Relaxed surfaces of AlTe3 (P-3m1)

Miller indices refer to the conventional cell with roughly a = 4.1 Å, c = 17.0 Å. A slab's termination, or an adsorbate's site, needn't be the most stable one. Unless it was free, the lattice is the bulk crystal's, which may come from another functional.

A (0001) slab (2 Al and 6 Te atoms), relaxed in r2SCAN+D4 with the first 4 atoms held:
8
Lattice="4.2113 0 0 -2.1057 3.6471 0 0 0 27.7282" pbc="T T F"
Te 0 0 10.85
Te 2.106 1.216 12.946
Te 0 2.431 14.782
Te 0 0 16.878
Te 0 2.431 7.136
Al 0 0 8.315
Al 0 0 19.413
Te 2.106 1.216 20.592

A (01-13) slab (8 Al and 24 Te atoms), relaxed in r2SCAN+D4 with the first 12 atoms held:
32
Lattice="4.2113 0 0 -2.1057 20.2377 0 0 0 26.4022" pbc="T T F"
Te 2.106 11.669 11.571
Te 2.106 16.113 11.606
Te 0 0.182 11.728
Te 0 4.625 11.763
Te 0 7.703 12.675
Al 0 2.489 13.136
Al 0 15.777 13.266
Te 0 10.563 13.727
Te 0 13.641 14.64
Te 0 18.084 14.674
Te 2.106 2.153 14.796
Te 2.106 6.597 14.831
Te 0 5.215 7.391
Te 2.106 1.727 8.054
Te 0 19.047 8.08
Te 0 9.138 8.573
Te 0 13.774 8.581
Te 2.106 4.715 9.27
Al 0 11.354 9.858
Al 2.106 0.312 10.135
Al 2.106 13.913 10.222
Te 2.106 8.217 10.64
Te 2.106 10.049 15.762
Al 2.106 4.353 16.18
Al 2.106 17.954 16.267
Al 0 6.912 16.544
Te 2.106 13.551 17.132
Te 0 4.492 17.821
Te 0 9.128 17.83
Te 2.106 16.539 18.348
Te 2.106 19.457 18.322
Te 0 13.051 19.011

A (01-13) slab (8 Al and 24 Te atoms), relaxed in r2SCAN+D4 with the first 12 atoms held:
32
Lattice="4.2113 0 0 -2.1057 20.2377 0 0 0 26.4022" pbc="T T F"
Te 2.106 11.669 11.571
Te 2.106 16.113 11.606
Te 0 0.182 11.728
Te 0 4.625 11.763
Te 0 7.703 12.675
Al 0 2.489 13.136
Al 0 15.777 13.266
Te 0 10.563 13.727
Te 0 13.641 14.64
Te 0 18.084 14.674
Te 2.106 2.153 14.796
Te 2.106 6.597 14.831
Te 0 5.324 7.379
Te 2.106 1.776 8.093
Te 0 19.052 8.08
Te 0 9.145 8.579
Te 0 13.782 8.58
Te 2.106 4.722 9.234
Al 0 11.366 9.858
Al 2.106 0.316 10.137
Al 2.106 13.918 10.222
Te 2.106 8.214 10.636
Te 2.106 10.052 15.766
Al 2.106 4.348 16.18
Al 2.106 17.95 16.266
Al 0 6.899 16.544
Te 2.106 13.544 17.169
Te 0 4.484 17.822
Te 0 9.121 17.824
Te 2.106 16.49 18.31
Te 2.106 19.452 18.322
Te 0 12.942 19.024

A (01-12) slab (8 Al and 24 Te atoms), relaxed in r2SCAN+D4 with the first 12 atoms held:
32
Lattice="4.2113 0 0 0 18.5218 0 0 0 26.8354" pbc="T T F"
Al 2.106 17.239 11.23
Te 0 7.926 11.252
Te 2.106 14.904 12.231
Al 0 5.592 12.253
Te 0 10.811 12.662
Te 2.106 0.759 13.001
Te 2.106 4.986 13.835
Te 0 13.456 14.173
Al 0 0.154 14.583
Te 2.106 9.363 14.605
Al 2.106 7.028 15.605
Te 0 16.341 15.583
Te 2.106 2.613 6.937
Te 0 9.09 7.013
Te 2.106 5.499 7.402
Te 2.106 8.358 8.814
Te 0 12.87 8.848
Al 2.106 3.74 9.217
Te 0 17.434 9.585
Al 0 14.853 10.468
Te 2.106 11.635 10.731
Te 0 3.363 10.795
Te 0 2.382 16.04
Te 2.106 12.632 16.104
Al 0 9.414 16.367
Te 0 6.833 17.25
Al 2.106 2.005 17.619
Te 0 11.397 17.988
Te 2.106 15.909 18.021
Te 2.106 0.246 19.434
Te 0 15.177 19.823
Te 2.106 3.133 19.898

A (01-12) slab (8 Al and 24 Te atoms), relaxed in r2SCAN+D4 with the first 12 atoms held:
32
Lattice="4.2113 0 0 0 18.5218 0 0 0 26.8354" pbc="T T F"
Al 2.106 17.239 11.23
Te 0 7.926 11.252
Te 2.106 14.904 12.231
Al 0 5.592 12.253
Te 0 10.811 12.662
Te 2.106 0.759 13.001
Te 2.106 4.986 13.835
Te 0 13.456 14.173
Al 0 0.154 14.583
Te 2.106 9.363 14.605
Al 2.106 7.028 15.605
Te 0 16.341 15.583
Te 2.106 2.603 6.949
Te 0 9.174 7.022
Te 2.106 5.51 7.429
Te 2.106 8.369 8.796
Te 0 12.875 8.851
Al 2.106 3.736 9.227
Te 0 17.438 9.583
Al 0 14.862 10.469
Te 2.106 11.634 10.726
Te 0 3.358 10.804
Te 0 2.387 16.032
Te 2.106 12.634 16.109
Al 0 9.405 16.366
Te 0 6.829 17.253
Al 2.106 2.01 17.608
Te 0 11.392 17.985
Te 2.106 15.898 18.039
Te 2.106 0.235 19.406
Te 0 15.093 19.814
Te 2.106 3.142 19.887

A (10-13) slab (16 Al and 48 Te atoms), relaxed in r2SCAN+D4 with the first 24 atoms held:
64
Lattice="8.4227 0 0 2.1057 20.2377 0 0 0 26.5326" pbc="T T F"
Te 4.211 18.948 11.702
Te 8.423 18.948 11.702
Te 4.211 1.131 11.812
Te 8.423 1.131 11.812
Te 2.106 3.333 11.783
Te 6.317 3.333 11.783
Te 4.211 5.753 11.893
Te 8.423 5.753 11.893
Te 2.106 9.54 12.881
Te 6.317 9.54 12.881
Al 4.211 7.89 13.266
Al 8.423 7.89 13.266
Al 2.106 14.839 13.397
Al 6.317 14.839 13.397
Te 4.211 13.189 13.782
Te 8.423 13.189 13.782
Te 2.106 16.976 14.77
Te 6.317 16.976 14.77
Te 4.211 1.361 14.851
Te 8.423 1.361 14.851
Te 4.211 19.396 14.88
Te 8.423 19.396 14.88
Te 2.106 3.782 14.961
Te 6.317 3.782 14.961
Te 4.3 4.704 6.323
Te 7.828 17.397 7.948
Te 2.366 3.709 8.005
Te 8.556 5.513 7.999
Te 6.323 3.885 8.05
Te 3.497 17.583 8.051
Te 6.157 8.131 8.545
Te 2.312 8.169 8.484
Al 8.433 9.153 8.523
Te 4.326 0.96 8.832
Te 8.445 1.005 8.823
Al 9.593 18.82 9.108
Al 4.336 19.785 9.183
Te 8.433 11.466 9.694
Te 4.209 11.767 9.928
Al 2.302 10.084 10.285
Al 6.138 10.092 10.279
Al 8.1 16.664 10.407
Al 3.97 16.653 10.456
Te 6.086 15.019 10.749
Te 1.873 15.068 10.766
Te 4.413 7.738 15.906
Te 8.616 7.754 15.913
Al 2.322 6.179 16.043
Al 6.562 6.099 16.318
Al 4.341 12.736 16.4
Al 8.509 12.688 16.439
Te 6.398 11.261 16.94
Te 2.251 11.351 17.053
Al 5.272 3.787 17.577
Te 8.704 18.779 17.735
Te 2.571 4.288 17.822
Te 4.491 19.093 17.804
Te 2.881 16.939 18.26
Te 8.91 14.326 18.446
Te 4.522 14.499 18.468
Te 6.826 16.122 18.48
Te 7.576 0.833 18.784
Te 6.651 5.584 18.8
Te 4.994 1.724 19.105

A (10-13) slab (16 Al and 48 Te atoms), relaxed in r2SCAN+D4 with the first 24 atoms held:
64
Lattice="8.4227 0 0 2.1057 20.2377 0 0 0 26.5326" pbc="T T F"
Te 4.211 18.948 11.702
Te 8.423 18.948 11.702
Te 4.211 1.131 11.812
Te 8.423 1.131 11.812
Te 2.106 3.333 11.783
Te 6.317 3.333 11.783
Te 4.211 5.753 11.893
Te 8.423 5.753 11.893
Te 2.106 9.54 12.881
Te 6.317 9.54 12.881
Al 4.211 7.89 13.266
Al 8.423 7.89 13.266
Al 2.106 14.839 13.397
Al 6.317 14.839 13.397
Te 4.211 13.189 13.782
Te 8.423 13.189 13.782
Te 2.106 16.976 14.77
Te 6.317 16.976 14.77
Te 4.211 1.361 14.851
Te 8.423 1.361 14.851
Te 4.211 19.396 14.88
Te 8.423 19.396 14.88
Te 2.106 3.782 14.961
Te 6.317 3.782 14.961
Te 4.219 4.679 6.332
Te 2.302 3.639 7.973
Te 8.478 5.478 7.985
Te 7.821 17.398 7.951
Te 3.497 17.577 8.051
Te 6.182 4.012 8.249
Te 2.303 8.147 8.51
Te 6.14 8.176 8.517
Al 8.434 9.153 8.529
Te 4.305 0.962 8.827
Te 8.418 1.003 8.818
Al 9.598 18.809 9.105
Al 4.309 19.792 9.182
Te 8.441 11.471 9.695
Te 4.203 11.779 9.936
Al 2.304 10.083 10.285
Al 6.14 10.111 10.278
Al 8.099 16.663 10.409
Al 3.969 16.652 10.458
Te 6.085 15.018 10.751
Te 1.871 15.067 10.766
Te 4.419 7.733 15.905
Te 8.62 7.751 15.914
Al 2.327 6.179 16.044
Al 6.57 6.093 16.322
Al 4.331 12.733 16.399
Al 8.5 12.686 16.438
Te 6.39 11.26 16.943
Te 2.241 11.348 17.054
Al 5.277 3.784 17.578
Te 8.694 18.784 17.738
Te 2.574 4.283 17.821
Te 4.475 19.1 17.801
Te 2.852 16.95 18.251
Te 8.888 14.33 18.444
Te 4.494 14.497 18.467
Te 6.795 16.118 18.469
Te 7.578 0.831 18.789
Te 6.642 5.589 18.806
Te 4.999 1.726 19.117
